Crystal record: YZnTlC2 (P-4m2)

This crystal was built from ScZnInC2 (P-4m2; itself a randomly generated crystal) by replacing In by Tl, then replacing Sc by Y.

PBE: plane-wave DFT (GPAW), gave the structure
SevenNet-0: machine-learned potential, relaxed for itself
r2SCAN: meta-GGA DFT (VASP), at the PBE geometry

Computing times, on virtual CPUs of a shared server
Method | k-points | One run
PBE (GPAW) | 9×9×7 | 82 s on 2 CPUs
r2SCAN (VASP) | 9×9×7 | not given
SevenNet-0 | n/a | under 1 s on 1 CPU
One run is the wall time to compute the 5-atom cell from scratch, at fixed geometry with those k-points, plus any analysis of its bands, orbitals and charges, which differs between methods.

A machine-learned potential finds that this structure, once disturbed, distorts and gains at least 293 meV per atom. The density of states is a broadened average over interpolated bands, and can be 20% or more from the value at the Fermi level itself. The orbitals' densities at the program's own Fermi level add up to more than the PBE density of states. Two such values in three are over 10% too low, and some by half. The formation energy's elemental references include diamond-cubic C.

The crystal is tetragonal, P-4m2 (No. 115), with a = 4.143 Å, c = 5.589 Å. Its sites are C 2g (0, 1/2, 0.305); Y 1c (1/2, 1/2, 1/2); Zn 1d (0, 0, 1/2); Tl 1a (0, 0, 0).

Property | Method and value
Formation energy (eV/atom) | PBE gives 0.826, SevenNet-0 gives 0.750
Volume per atom (Å³) | PBE gives 19.19, SevenNet-0 gives 17.70
Density of states at E_F (states/eV per atom) | PBE gives 0.38, r2SCAN gives 0.31

It has no band gap in PBE, and the states at the Fermi level are mainly C p and Y d.

At 0 K, SevenNet-0 finds it unstable, with imaginary vibration at the zone centre (down to 41i cm⁻¹). In PBE it is unstable against its elements.